Relaxed point defects in CaMgAl2Sn2N6 (Cm)

Each is one defect in a periodic cell, named by the atoms that it adds and removes. Nearby atoms may have rearranged, and its site needn't be the most stable one. Unless it was free, the lattice is the bulk crystal's, which may come from another functional.

One N vacancy (Al12Ca6Mg6N35Sn12, charge +3), relaxed in r2SCAN:
71
Lattice="0 -10.195 0 -8.8741 -5.0975 -0.0339 -0.0036 0 -10.6259" pbc="T T T"
Al -6.948 -11.856 -10.591
Ca -3.9 -10.201 -10.618
Al -6.949 -8.533 -10.589
Al -1.052 -8.527 -10.565
Al -3.983 -6.797 -10.578
Al -3.983 -3.4 -10.577
Al -1.049 -1.669 -10.567
N -6.944 -11.957 -8.674
N -6.943 -8.43 -8.673
Mg -4.969 -5.096 -8.673
N -3.954 -3.332 -8.65
N -1.04 -8.464 -8.639
N -3.954 -6.865 -8.649
N -1.036 -1.732 -8.638
N -6.958 -5.095 -8.169
N -4.041 -10.198 -8.096
N -1.008 -5.1 -8.14
Sn -8.014 -13.524 -7.865
Sn -5.06 -11.983 -7.871
Mg -7.786 -10.192 -7.896
Sn -5.059 -8.411 -7.87
Sn -8.01 -6.861 -7.862
Sn -2.059 -6.849 -7.863
Sn -2.057 -3.347 -7.864
Mg -1.938 -10.195 -7.837
N -7.336 -10.193 -5.867
N -8.148 -13.242 -5.822
N -5.205 -12.423 -5.838
N -1.657 -10.194 -5.784
N -5.202 -7.978 -5.837
N -8.142 -7.138 -5.819
N -2.18 -7.089 -5.801
N -2.179 -3.104 -5.801
Ca -4.016 -10.204 -5.424
Ca -6.933 -5.091 -5.394
Ca -0.811 -5.104 -5.352
Al -6.949 -11.886 -5.259
Al -6.947 -8.502 -5.257
Al -1.033 -8.551 -5.234
Al -1.031 -1.642 -5.235
Al -3.822 -7.124 -5.078
Al -3.821 -3.078 -5.078
N -6.941 -11.942 -3.36
N -6.939 -8.448 -3.359
N -1.047 -8.446 -3.334
N -3.988 -6.799 -3.285
N -3.986 -3.4 -3.284
N -1.046 -1.751 -3.335
N -4.023 -10.198 -2.956
N -6.974 -5.096 -2.916
N -1.016 -5.1 -2.898
Sn -8.015 -13.52 -2.556
Mg -1.942 -10.195 -2.552
Sn -8.012 -6.868 -2.559
Sn -5.066 -11.93 -2.5
Mg -7.82 -10.193 -2.548
Sn -5.066 -8.465 -2.498
Sn -2.033 -6.84 -2.491
Sn -2.031 -3.356 -2.49
Mg -4.934 -5.098 -2.395
N -8.16 -13.198 -0.527
N -5.156 -12.238 -0.488
N -7.463 -10.194 -0.526
N -1.584 -10.195 -0.502
N -5.156 -8.153 -0.486
N -8.156 -7.187 -0.53
N -2.213 -7.117 -0.474
N -2.214 -3.076 -0.474
N -4.674 -5.098 -0.29
Ca -7.085 -5.1 -0.112
Ca -0.881 -5.103 -0.006

One N vacancy (Al12Ca6Mg6N35Sn12, charge -1), loosely relaxed in r2SCAN:
71
Lattice="0 -10.195 0 -8.8741 -5.0975 -0.0339 -0.0036 0 -10.6259" pbc="T T T"
Al -6.937 -11.813 -10.585
Al -6.932 -8.585 -10.585
Al -4.008 -6.756 -10.562
Al -4.003 -3.44 -10.558
Al -1.027 -8.514 -10.543
Al -1.011 -1.669 -10.541
N -6.931 -11.804 -8.686
N -6.92 -8.637 -8.691
N -3.99 -6.85 -8.651
N -1.005 -8.418 -8.642
N -3.985 -3.362 -8.639
N -0.953 -1.747 -8.635
N -3.933 -10.205 -8.177
N -1.069 -5.092 -8.169
Sn -7.866 -13.572 -7.925
Sn -5.053 -11.932 -7.862
Sn -5.046 -8.469 -7.866
Sn -7.778 -6.828 -7.932
Mg -7.87 -10.204 -7.815
Mg -1.833 -10.187 -7.844
Sn -2.07 -6.875 -7.834
Mg -4.825 -5.123 -7.849
Sn -2.048 -3.298 -7.837
N -8.137 -7.178 -5.851
N -8.157 -13.184 -5.838
N -5.177 -12.229 -5.819
N -7.53 -10.189 -5.783
N -1.564 -10.187 -5.787
N -5.168 -8.167 -5.82
N -2.244 -7.136 -5.791
N -4.637 -5.095 -5.818
N -2.243 -3.037 -5.797
Ca -3.879 -10.205 -5.384
Ca -0.963 -5.097 -5.359
Al -6.959 -11.855 -5.281
Al -6.954 -8.525 -5.283
Al -1.029 -8.509 -5.262
Al -4.03 -6.761 -5.268
Ca -6.969 -5.087 -5.335
Al -4.026 -3.431 -5.269
Al -1.016 -1.67 -5.274
N -6.93 -11.947 -3.363
N -6.93 -8.438 -3.364
N -1.042 -8.438 -3.332
N -4.01 -6.822 -3.34
N -4.002 -3.367 -3.339
N -1.031 -1.751 -3.337
N -3.992 -10.197 -2.891
N -6.998 -5.092 -2.866
N -1.068 -5.094 -2.889
Mg -7.844 -10.192 -2.633
Mg -1.908 -10.193 -2.552
Sn -8.017 -13.504 -2.541
Sn -5.041 -11.949 -2.53
Sn -5.04 -8.442 -2.534
Sn -8.008 -6.877 -2.539
Sn -2.102 -6.851 -2.527
Mg -4.917 -5.093 -2.53
Sn -2.096 -3.333 -2.522
N -7.497 -10.197 -0.621
N -8.13 -13.195 -0.515
N -5.153 -12.235 -0.495
N -1.537 -10.192 -0.505
N -5.153 -8.156 -0.5
N -8.116 -7.186 -0.512
N -2.223 -7.138 -0.49
N -4.609 -5.094 -0.473
N -2.216 -3.046 -0.479
Ca -3.862 -10.2 -0.028
Ca -6.949 -5.095 -0.043
Ca -0.908 -5.106 -0.024

One Ca vacancy (Al12Ca5Mg6N36Sn12, charge -1, atomic moments summing to 0.7 μB), loosely relaxed in r2SCAN:
71
Lattice="0 -10.195 0 -8.8741 -5.0975 -0.0339 -0.0036 0 -10.6259" pbc="T T T"
Al -6.948 -11.876 -10.592
Al -6.947 -8.508 -10.589
Al -1.048 -8.545 -10.568
Al -1.043 -1.65 -10.57
Al -3.994 -6.809 -10.546
Al -3.992 -3.39 -10.547
N -6.944 -11.931 -8.671
N -6.943 -8.456 -8.67
N -1.05 -8.463 -8.651
N -1.049 -1.733 -8.653
N -3.995 -6.836 -8.645
N -3.994 -3.361 -8.647
N -4.023 -10.198 -8.191
N -1.045 -5.101 -8.194
N -6.951 -5.095 -7.974
Sn -7.999 -13.552 -7.909
Mg -7.833 -10.192 -7.865
Sn -7.997 -6.834 -7.912
Mg -4.908 -5.097 -7.857
Sn -5.058 -11.962 -7.833
Mg -1.934 -10.195 -7.848
Sn -5.058 -8.431 -7.832
Sn -2.079 -6.862 -7.833
Sn -2.077 -3.335 -7.835
N -8.152 -13.196 -5.865
N -8.148 -7.187 -5.867
N -5.167 -12.26 -5.8
N -7.481 -10.193 -5.826
N -1.591 -10.195 -5.809
N -5.168 -8.13 -5.799
N -2.212 -7.156 -5.799
N -4.512 -5.097 -5.822
N -2.21 -3.039 -5.8
Ca -3.907 -10.2 -5.36
Ca -6.883 -5.1 -5.441
Al -6.957 -11.868 -5.269
Al -6.957 -8.519 -5.267
Al -3.979 -6.751 -5.251
Ca -0.928 -5.104 -5.338
Al -3.977 -3.446 -5.251
Al -1.014 -1.66 -5.252
Al -1.016 -8.536 -5.249
N -6.946 -11.962 -3.354
N -6.948 -8.423 -3.353
N -1.005 -8.465 -3.331
N -3.969 -6.838 -3.334
N -3.964 -3.359 -3.335
N -1.003 -1.732 -3.332
N -6.964 -5.095 -3.004
N -4.018 -10.198 -2.893
N -1.032 -5.101 -2.853
Mg -7.808 -10.192 -2.559
Mg -1.928 -10.195 -2.553
Mg -4.925 -5.096 -2.583
Sn -7.974 -13.574 -2.471
Sn -5.049 -11.965 -2.55
Sn -5.051 -8.43 -2.548
Sn -2.055 -6.877 -2.519
Sn -7.973 -6.81 -2.471
Sn -2.051 -3.32 -2.519
N -4.332 -5.099 -0.579
N -8.246 -13.075 -0.534
N -5.18 -12.286 -0.519
N -7.394 -10.191 -0.534
N -1.649 -10.195 -0.505
N -5.175 -8.113 -0.516
N -8.227 -7.285 -0.528
N -2.237 -7.131 -0.481
N -2.233 -3.065 -0.481
Ca -3.959 -10.201 -0.059
Ca -0.842 -5.115 -0.06

One Mg vacancy (Al12Ca6Mg5N36Sn12, charge -2), loosely relaxed in r2SCAN:
71
Lattice="0 -10.195 0 -8.8741 -5.0975 -0.0339 -0.0036 0 -10.6259" pbc="T T T"
Al -6.96 -11.859 -10.58
Ca -3.915 -10.196 -10.577
Al -1.017 -8.55 -10.555
Al -6.962 -8.528 -10.577
Al -3.959 -6.746 -10.612
Ca -6.689 -5.104 -10.563
Al -3.961 -3.446 -10.609
Al -1.016 -1.64 -10.556
N -3.945 -6.956 -8.753
N -3.947 -3.236 -8.752
N -6.98 -11.929 -8.665
N -6.979 -8.456 -8.662
N -1.066 -8.44 -8.647
N -1.068 -1.748 -8.648
N -7.099 -5.1 -8.195
N -1.067 -5.098 -8.161
N -4.063 -10.195 -8.122
Sn -8.049 -13.533 -7.866
Sn -5.068 -12.012 -7.851
Sn -5.064 -8.373 -7.851
Sn -8.053 -6.857 -7.865
Mg -7.854 -10.192 -7.848
Mg -1.953 -10.19 -7.847
Sn -2.151 -6.848 -7.847
Sn -2.149 -3.345 -7.848
N -8.141 -13.221 -5.827
N -5.195 -12.27 -5.809
N -7.525 -10.193 -5.806
N -1.606 -10.193 -5.81
N -5.196 -8.114 -5.808
N -8.141 -7.164 -5.824
N -2.22 -7.179 -5.81
N -2.223 -3.008 -5.812
Ca -6.715 -5.101 -5.595
Ca -3.938 -10.198 -5.402
Ca -1.013 -5.099 -5.373
Al -6.963 -11.861 -5.266
Al -6.963 -8.527 -5.263
N -4.483 -5.095 -5.321
Al -1.024 -1.647 -5.252
Al -1.022 -8.545 -5.25
Al -3.97 -6.797 -5.199
Al -3.971 -3.395 -5.197
N -6.948 -11.935 -3.342
N -6.949 -8.453 -3.341
N -0.997 -8.47 -3.329
N -3.924 -6.973 -3.304
N -3.926 -3.221 -3.303
N -0.999 -1.723 -3.329
N -6.936 -5.099 -3.003
N -4.017 -10.193 -2.906
N -1.052 -5.096 -2.905
Mg -4.812 -5.095 -2.835
Sn -7.962 -13.572 -2.554
Mg -7.859 -10.193 -2.577
Sn -7.964 -6.816 -2.553
Sn -5.049 -11.924 -2.504
Mg -1.94 -10.192 -2.542
Sn -5.05 -8.462 -2.504
Sn -2.047 -6.877 -2.515
Sn -2.05 -3.316 -2.513
N -4.437 -5.095 -0.679
N -8.096 -13.282 -0.507
N -5.174 -12.236 -0.484
N -7.524 -10.193 -0.527
N -1.618 -10.192 -0.498
N -5.178 -8.145 -0.484
N -2.16 -7.154 -0.494
N -8.095 -7.102 -0.507
N -2.162 -3.034 -0.492
Ca -0.97 -5.099 -0.008

One Mg vacancy (Al12Ca6Mg5N36Sn12, charge -1, atomic moments summing to 0.6 μB), loosely relaxed in r2SCAN:
71
Lattice="0 -10.195 0 -8.8741 -5.0975 -0.0339 -0.0036 0 -10.6259" pbc="T T T"
Al -6.953 -11.859 -10.59
Ca -3.912 -10.198 -10.597
Al -6.954 -8.527 -10.588
Al -1.021 -8.55 -10.564
Al -3.961 -6.75 -10.585
Al -3.961 -3.442 -10.582
Al -1.02 -1.641 -10.565
Ca -6.72 -5.102 -10.5
N -6.967 -11.935 -8.674
N -6.967 -8.45 -8.673
N -1.057 -8.446 -8.654
N -3.941 -6.937 -8.723
N -3.943 -3.254 -8.723
N -1.056 -1.744 -8.654
N -1.048 -5.097 -8.161
N -4.056 -10.193 -8.129
N -7.086 -5.096 -8.128
Sn -8.045 -13.522 -7.864
Sn -5.06 -12.003 -7.866
Mg -7.832 -10.191 -7.867
Mg -1.947 -10.191 -7.853
Sn -5.059 -8.382 -7.867
Sn -8.045 -6.864 -7.862
Sn -2.123 -6.849 -7.864
Sn -2.124 -3.342 -7.866
N -8.152 -13.21 -5.823
N -5.194 -12.283 -5.821
N -7.483 -10.193 -5.825
N -1.604 -10.193 -5.809
N -5.194 -8.103 -5.821
N -8.151 -7.174 -5.822
N -2.213 -7.159 -5.817
N -2.214 -3.03 -5.819
Ca -6.845 -5.1 -5.535
Ca -3.945 -10.198 -5.421
N -4.477 -5.096 -5.414
Ca -0.944 -5.1 -5.387
Al -6.958 -11.862 -5.268
Al -6.958 -8.525 -5.266
Al -1.032 -1.653 -5.25
Al -1.032 -8.539 -5.249
Al -3.951 -6.852 -5.214
Al -3.951 -3.341 -5.214
N -6.946 -11.942 -3.348
N -1.015 -8.46 -3.33
N -6.947 -8.445 -3.348
N -3.959 -6.882 -3.323
N -3.96 -3.312 -3.323
N -1.015 -1.734 -3.331
N -6.945 -5.097 -3.009
N -4.019 -10.195 -2.928
N -1.045 -5.097 -2.919
Mg -7.847 -10.192 -2.579
Mg -1.941 -10.193 -2.551
Mg -4.873 -5.096 -2.613
Sn -7.976 -13.566 -2.548
Sn -5.048 -11.939 -2.521
Sn -5.049 -8.449 -2.521
Sn -2.055 -6.86 -2.52
Sn -7.976 -6.821 -2.548
Sn -2.056 -3.334 -2.519
N -4.47 -5.095 -0.597
N -8.098 -13.278 -0.507
N -5.165 -12.244 -0.498
N -7.509 -10.192 -0.535
N -1.615 -10.193 -0.51
N -5.167 -8.139 -0.499
N -8.097 -7.105 -0.507
N -2.171 -7.149 -0.5
N -2.172 -3.041 -0.499
Ca -0.949 -5.101 -0.012

One Al vacancy (Al11Ca6Mg6N36Sn12, charge -3), relaxed in r2SCAN:
71
Lattice="0 -10.195 0 -8.8741 -5.0975 -0.0339 -0.0036 0 -10.6259" pbc="T T T"
Al -7.086 -11.718 -10.619
Al -0.925 -8.632 -10.561
Al -6.977 -8.539 -10.587
Al -3.949 -6.947 -10.64
Al -0.866 -1.62 -10.589
Ca -5.405 -4.053 -10.454
N -6.984 -11.898 -8.67
N -6.968 -8.486 -8.664
N -4.033 -6.841 -8.688
N -1.019 -8.527 -8.633
N -1 -1.686 -8.648
N -4.117 -3.451 -8.489
N -3.983 -10.244 -8.168
N -1.122 -5.097 -8.17
N -6.893 -5.075 -8.042
Sn -2.152 -3.291 -7.955
Sn -7.992 -13.537 -7.879
Mg -7.922 -10.18 -7.872
Sn -5.057 -8.485 -7.908
Sn -2.096 -6.902 -7.907
Sn -7.963 -6.832 -7.903
Sn -5.084 -11.979 -7.823
Mg -1.908 -10.212 -7.772
Mg -4.864 -5.168 -7.657
N -8.187 -13.197 -5.85
N -5.223 -8.176 -5.881
N -8.148 -7.154 -5.86
N -2.263 -7.189 -5.879
N -2.263 -2.99 -5.881
N -5.247 -12.236 -5.78
N -7.603 -10.179 -5.825
N -1.591 -10.188 -5.741
N -4.559 -5.128 -5.645
Ca -3.923 -10.214 -5.357
Ca -6.957 -5.074 -5.407
Al -6.998 -8.532 -5.266
Al -4.018 -6.851 -5.274
Ca -1.081 -5.082 -5.346
Al -7.031 -11.831 -5.247
Al -1.061 -8.502 -5.208
Al -4.007 -3.403 -5.249
Al -1.038 -1.684 -5.231
N -4.012 -7.054 -3.429
N -4.006 -3.299 -3.359
N -7.039 -11.904 -3.346
N -6.974 -8.452 -3.336
N -1.068 -8.367 -3.305
N -1.007 -1.792 -3.327
N -6.991 -5.057 -3.052
N -4.001 -10.252 -2.953
N -1.181 -5.087 -2.909
Mg -4.87 -5.182 -2.825
Mg -1.902 -10.191 -2.613
Sn -8.033 -13.548 -2.488
Sn -5.114 -11.953 -2.549
Mg -7.991 -10.162 -2.546
Sn -5.069 -8.542 -2.498
Sn -7.974 -6.787 -2.474
Sn -2.24 -6.794 -2.388
Sn -2.176 -3.314 -2.363
N -4.058 -5.426 -1
N -5.352 -12.052 -0.56
N -1.474 -10.219 -0.608
N -8.064 -13.24 -0.465
N -7.77 -10.11 -0.492
N -7.96 -7.057 -0.467
N -5.122 -8.389 -0.437
N -2.143 -7.327 -0.393
N -2.051 -2.94 -0.4
Ca -3.741 -10.473 -0.045
Ca -1.238 -5.072 -0.016

One Al vacancy (Al11Ca6Mg6N36Sn12, charge -2, atomic moments summing to 0.6 μB), relaxed in r2SCAN:
71
Lattice="0 -10.195 0 -8.8741 -5.0975 -0.0339 -0.0036 0 -10.6259" pbc="T T T"
Al -7.088 -11.677 -10.634
Al -0.989 -8.585 -10.57
Al -6.966 -8.491 -10.586
Al -3.966 -6.975 -10.584
Al -0.902 -1.63 -10.592
Ca -5.806 -4.044 -10.311
N -6.984 -11.914 -8.688
N -6.953 -8.467 -8.666
N -4.013 -6.867 -8.66
N -1.019 -1.715 -8.659
N -1.048 -8.49 -8.646
N -4.129 -3.47 -8.522
N -4.001 -10.254 -8.159
N -1.103 -5.097 -8.155
N -6.907 -5.052 -8.081
Sn -8.027 -13.521 -7.868
Mg -7.893 -10.175 -7.868
Sn -5.056 -8.494 -7.868
Sn -2.095 -6.884 -7.855
Sn -7.974 -6.82 -7.92
Sn -2.174 -3.31 -7.944
Sn -5.08 -12.002 -7.825
Mg -1.918 -10.215 -7.819
Mg -4.859 -5.177 -7.666
N -8.129 -7.152 -5.876
N -2.244 -2.996 -5.868
N -8.177 -13.187 -5.847
N -5.229 -12.25 -5.778
N -7.561 -10.175 -5.829
N -1.571 -10.195 -5.794
N -5.19 -8.18 -5.842
N -2.239 -7.181 -5.828
N -4.557 -5.134 -5.653
Ca -3.9 -10.24 -5.356
Ca -6.945 -5.07 -5.419
Ca -1.033 -5.072 -5.367
Al -7.003 -11.83 -5.25
Al -6.975 -8.523 -5.267
Al -3.992 -3.416 -5.253
Al -1.016 -1.677 -5.253
Al -1.041 -8.529 -5.23
Al -4.002 -6.838 -5.246
N -7.011 -11.912 -3.351
N -3.977 -6.998 -3.378
N -3.967 -3.325 -3.352
N -1.014 -8.453 -3.322
N -6.947 -8.433 -3.339
N -0.967 -1.765 -3.343
N -6.964 -5.055 -3.058
N -3.99 -10.264 -2.938
N -1.143 -5.117 -2.927
Mg -4.874 -5.151 -2.833
Mg -7.941 -10.157 -2.571
Mg -1.903 -10.219 -2.578
Sn -7.983 -13.553 -2.49
Sn -5.09 -11.985 -2.532
Sn -5.042 -8.537 -2.513
Sn -2.114 -6.886 -2.501
Sn -7.939 -6.778 -2.47
Sn -2.095 -3.303 -2.436
N -4.493 -5.464 -0.853
N -5.376 -12.101 -0.555
N -1.544 -10.205 -0.557
N -8.126 -13.183 -0.479
N -7.718 -10.065 -0.521
N -5.123 -8.36 -0.458
N -2.183 -7.223 -0.466
N -7.971 -7.009 -0.457
N -2.017 -3.021 -0.463
Ca -3.815 -10.478 -0.019
Ca -1.104 -5.076 -0.007

One Sn vacancy (Al12Ca6Mg6N36Sn11, charge -4), loosely relaxed in r2SCAN:
71
Lattice="0 -10.195 0 -8.8741 -5.0975 -0.0339 -0.0036 0 -10.6259" pbc="T T T"
Al -6.962 -11.81 -10.62
Al -6.941 -8.516 -10.579
Al -1.034 -8.521 -10.606
Al -4.039 -6.733 -10.555
Ca -0.91 -5.19 -10.612
Al -3.981 -3.444 -10.56
Al -1.006 -1.677 -10.556
Ca -3.843 -10.158 -10.519
Ca -7.004 -4.832 -10.435
N -6.917 -11.856 -8.781
N -1.169 -8.553 -8.778
N -6.933 -8.545 -8.672
N -3.965 -6.867 -8.653
N -3.964 -3.375 -8.652
N -1.008 -1.792 -8.645
N -3.975 -10.25 -8.068
N -6.834 -5.259 -8.145
N -1.05 -5.129 -8.146
Sn -5.168 -12.021 -7.876
Mg -7.816 -10.298 -7.885
Sn -5.03 -8.459 -7.85
Sn -1.996 -6.997 -7.886
Sn -7.932 -6.882 -7.885
Mg -4.851 -5.153 -7.873
Mg -1.808 -10.184 -7.827
Sn -2.078 -3.358 -7.817
N -5.18 -12.289 -5.81
N -7.481 -10.192 -5.834
N -1.562 -10.222 -5.77
N -5.17 -8.154 -5.809
N -8.139 -7.186 -5.834
N -2.239 -7.201 -5.823
N -4.516 -5.093 -5.827
N -2.2 -3.062 -5.774
Ca -6.968 -4.918 -5.702
Ca -3.894 -10.236 -5.441
Ca -0.925 -5.201 -5.402
Al -6.95 -8.522 -5.274
Al -4.007 -6.757 -5.277
Al -3.988 -3.45 -5.253
N -8.163 -13.181 -5.173
Al -6.925 -11.832 -5.197
Al -1.062 -8.547 -5.175
Al -1.001 -1.685 -5.239
N -6.81 -11.766 -3.287
N -1.233 -8.495 -3.26
N -6.944 -8.413 -3.347
N -4.044 -6.801 -3.347
N -3.962 -3.354 -3.325
N -1.001 -1.766 -3.313
N -6.981 -5.05 -3.016
Sn -8.036 -13.44 -2.883
N -3.977 -10.172 -2.942
N -1.047 -5.127 -2.931
Mg -7.839 -10.149 -2.569
Mg -4.97 -5.071 -2.55
Sn -4.973 -11.92 -2.494
Mg -1.945 -10.231 -2.528
Sn -5.035 -8.443 -2.542
Sn -2.142 -6.852 -2.517
Sn -7.951 -6.771 -2.533
Sn -2.049 -3.367 -2.529
N -8.192 -13.106 -0.74
N -7.528 -10.13 -0.571
N -5.101 -12.201 -0.477
N -1.578 -10.236 -0.527
N -5.151 -8.166 -0.5
N -8.075 -7.078 -0.487
N -2.272 -7.117 -0.503
N -4.631 -5.074 -0.495
N -2.167 -3.106 -0.481

One Sn vacancy (Al12Ca6Mg6N36Sn11, charge -3, atomic moments summing to 0.7 μB), loosely relaxed in r2SCAN:
71
Lattice="0 -10.195 0 -8.8741 -5.0975 -0.0339 -0.0036 0 -10.6259" pbc="T T T"
Ca -3.866 -10.171 -10.564
Al -6.941 -8.517 -10.578
Al -1.012 -8.515 -10.627
Al -4.029 -6.743 -10.56
Ca -0.929 -5.155 -10.627
Al -3.984 -3.448 -10.564
Al -1.01 -1.678 -10.551
Ca -6.978 -4.906 -10.501
N -6.921 -11.817 -8.783
N -1.133 -8.518 -8.762
N -6.936 -8.544 -8.669
N -3.958 -6.88 -8.656
N -3.97 -3.377 -8.654
N -1.006 -1.792 -8.641
N -6.84 -5.236 -8.178
N -1.062 -5.121 -8.159
N -3.985 -10.245 -8.116
Sn -5.131 -12.029 -7.856
Mg -7.852 -10.258 -7.86
Sn -2.021 -6.954 -7.862
Sn -7.929 -6.865 -7.885
Mg -4.856 -5.156 -7.881
Mg -1.8 -10.196 -7.829
Sn -5.042 -8.452 -7.845
Sn -2.082 -3.35 -7.81
N -5.182 -12.283 -5.81
N -7.487 -10.192 -5.832
N -1.567 -10.216 -5.781
N -5.167 -8.159 -5.807
N -8.137 -7.182 -5.836
N -2.235 -7.199 -5.817
N -4.512 -5.095 -5.835
N -2.203 -3.055 -5.771
Ca -6.961 -4.927 -5.696
Ca -3.889 -10.229 -5.411
Ca -0.93 -5.192 -5.373
Al -6.951 -8.523 -5.271
Al -4.007 -6.757 -5.271
Al -3.988 -3.453 -5.251
N -8.158 -13.188 -5.192
Al -6.932 -11.831 -5.192
Al -1.058 -8.548 -5.174
Al -1 -1.678 -5.24
N -6.818 -11.771 -3.28
N -1.223 -8.495 -3.254
N -6.943 -8.423 -3.346
N -4.033 -6.806 -3.344
N -3.967 -3.352 -3.326
N -1.006 -1.757 -3.313
N -6.972 -5.061 -3.01
Sn -8.028 -13.455 -2.895
N -3.976 -10.178 -2.914
N -1.046 -5.121 -2.905
Mg -7.837 -10.151 -2.558
Mg -4.959 -5.076 -2.555
Sn -4.98 -11.927 -2.491
Mg -1.942 -10.229 -2.513
Sn -5.034 -8.441 -2.543
Sn -2.135 -6.853 -2.51
Sn -7.954 -6.782 -2.546
Sn -2.055 -3.359 -2.529
N -8.174 -13.146 -0.735
N -5.122 -12.215 -0.466
N -1.584 -10.223 -0.495
N -7.523 -10.145 -0.546
N -5.154 -8.165 -0.5
N -8.09 -7.1 -0.5
N -2.254 -7.122 -0.487
N -4.609 -5.084 -0.5
N -2.183 -3.083 -0.484
Al -6.974 -11.841 -0.038

One interstitial N atom (Al12Ca6Mg6N37Sn12, charge +1, atomic moments summing to 1.3 μB), loosely relaxed in r2SCAN:
73
Lattice="0 -10.195 0 -8.8741 -5.0975 -0.0339 -0.0036 0 -10.6259" pbc="T T T"
Al -6.928 -11.891 -10.615
Al -6.928 -8.468 -10.617
Al -1.016 -8.531 -10.564
Al -3.984 -6.758 -10.577
Ca -6.835 -5.089 -10.634
Al -3.983 -3.41 -10.575
Al -1.014 -1.637 -10.565
N -6.904 -11.999 -8.718
N -6.901 -8.353 -8.725
N -3.99 -6.84 -8.661
N -3.989 -3.327 -8.661
Mg -7.928 -10.175 -8.648
N -1.011 -8.437 -8.647
N -1.007 -1.732 -8.646
N -1.157 -5.086 -8.408
N -3.999 -10.181 -8.165
N -6.962 -5.082 -8.151
Sn -5.041 -11.941 -7.857
Mg -1.897 -10.181 -7.865
Sn -5.044 -8.42 -7.856
Sn -2.081 -6.84 -7.874
Mg -4.862 -5.083 -7.876
Sn -2.079 -3.328 -7.874
Sn -7.995 -13.507 -7.848
Sn -7.991 -6.852 -7.842
N -7.816 -10.123 -6.646
N -8.101 -13.184 -5.805
N -5.14 -12.232 -5.807
N -1.52 -10.18 -5.837
N -5.142 -8.133 -5.805
N -8.094 -7.169 -5.797
N -2.181 -7.132 -5.825
N -4.515 -5.083 -5.838
N -2.179 -3.033 -5.824
N -7.348 -10.186 -5.43
Ca -3.839 -10.188 -5.376
Ca -6.844 -5.084 -5.407
Al -1.002 -8.517 -5.256
Al -3.955 -6.737 -5.277
Ca -1.001 -5.09 -5.328
Al -3.952 -3.432 -5.276
Al -1.001 -1.648 -5.257
Al -6.846 -12.009 -5.128
Al -6.846 -8.358 -5.123
N -3.96 -6.822 -3.364
N -3.96 -3.346 -3.363
N -6.91 -11.937 -3.261
N -6.91 -8.426 -3.258
N -1.001 -8.448 -3.346
N -1.002 -1.719 -3.347
N -3.974 -10.183 -2.913
N -6.932 -5.084 -2.939
N -1.033 -5.084 -2.847
Mg -4.857 -5.083 -2.559
Sn -7.988 -13.555 -2.531
Sn -4.976 -11.947 -2.524
Mg -7.83 -10.181 -2.471
Mg -1.903 -10.18 -2.538
Sn -4.976 -8.417 -2.525
Sn -2.065 -6.87 -2.543
Sn -7.988 -6.806 -2.533
Sn -2.067 -3.297 -2.542
N -8.112 -13.249 -0.516
N -5.149 -12.216 -0.505
N -1.562 -10.181 -0.506
N -5.15 -8.143 -0.508
N -2.223 -7.189 -0.518
N -8.11 -7.109 -0.519
N -4.505 -5.083 -0.516
N -2.222 -2.977 -0.516
N -7.581 -10.179 -0.34
Ca -1.122 -5.089 -0.159
Ca -3.861 -10.186 -0.023

One interstitial N atom (Al12Ca6Mg6N37Sn12, charge +3), loosely relaxed in r2SCAN:
73
Lattice="0 -10.195 0 -8.8741 -5.0975 -0.0339 -0.0036 0 -10.6259" pbc="T T T"
Al -6.921 -11.845 -10.62
Al -6.933 -8.54 -10.609
Al -1.039 -8.525 -10.562
Al -3.965 -6.792 -10.584
Al -3.989 -3.423 -10.599
Al -1.049 -1.692 -10.587
N -6.918 -11.912 -8.705
N -1.049 -8.453 -8.653
N -6.949 -8.409 -8.693
N -3.952 -6.844 -8.663
N -3.965 -3.335 -8.673
N -1.061 -1.757 -8.662
Mg -5.023 -5.089 -8.625
N -7.065 -5.057 -8.333
N -0.987 -5.106 -8.128
N -4.011 -10.184 -8.043
Sn -5.042 -8.429 -8.009
Sn -8.014 -13.473 -7.923
Sn -5.058 -11.991 -7.853
Mg -7.759 -10.169 -7.913
Mg -1.888 -10.189 -7.852
Sn -8.029 -6.831 -7.903
Sn -2.056 -6.847 -7.873
Sn -2.073 -3.364 -7.854
N -5.415 -6.168 -6.127
N -8.167 -13.105 -5.885
N -7.189 -10.134 -5.908
N -5.217 -7.542 -5.903
N -8.201 -7.202 -5.875
N -5.167 -12.384 -5.837
N -1.521 -10.222 -5.802
N -2.124 -7.15 -5.824
N -2.255 -3.153 -5.8
N -4.514 -5.368 -5.634
Ca -3.873 -10.339 -5.384
Ca -0.752 -5.127 -5.388
Al -6.883 -11.851 -5.286
Al -6.981 -8.453 -5.272
Al -1.011 -8.533 -5.254
Ca -7.288 -5.017 -5.326
Al -1.073 -1.735 -5.253
Al -3.992 -3.448 -5.217
Al -3.655 -6.904 -4.975
N -6.925 -11.938 -3.387
N -6.879 -8.433 -3.392
N -1.038 -1.79 -3.355
N -1.004 -8.47 -3.347
N -4.006 -3.473 -3.336
N -3.923 -6.885 -3.185
N -3.984 -10.243 -2.944
N -6.991 -5.111 -2.888
N -0.989 -5.119 -2.927
Sn -5.029 -12.001 -2.561
Mg -7.792 -10.194 -2.569
Mg -1.896 -10.218 -2.561
Sn -8.013 -6.897 -2.562
Sn -2.067 -3.395 -2.55
Sn -7.987 -13.504 -2.544
Sn -5.021 -8.516 -2.471
Sn -1.967 -6.87 -2.453
Mg -4.932 -5.141 -2.415
N -7.445 -10.188 -0.556
N -8.155 -13.172 -0.53
N -5.152 -12.26 -0.536
N -1.544 -10.2 -0.516
N -5.118 -8.196 -0.452
N -8.152 -7.215 -0.54
N -2.226 -3.076 -0.524
N -2.182 -7.104 -0.447
N -4.68 -5.117 -0.302
Ca -7.091 -5.096 -0.148
Ca -3.853 -10.276 -0.021
Ca -0.862 -5.077 -0.006
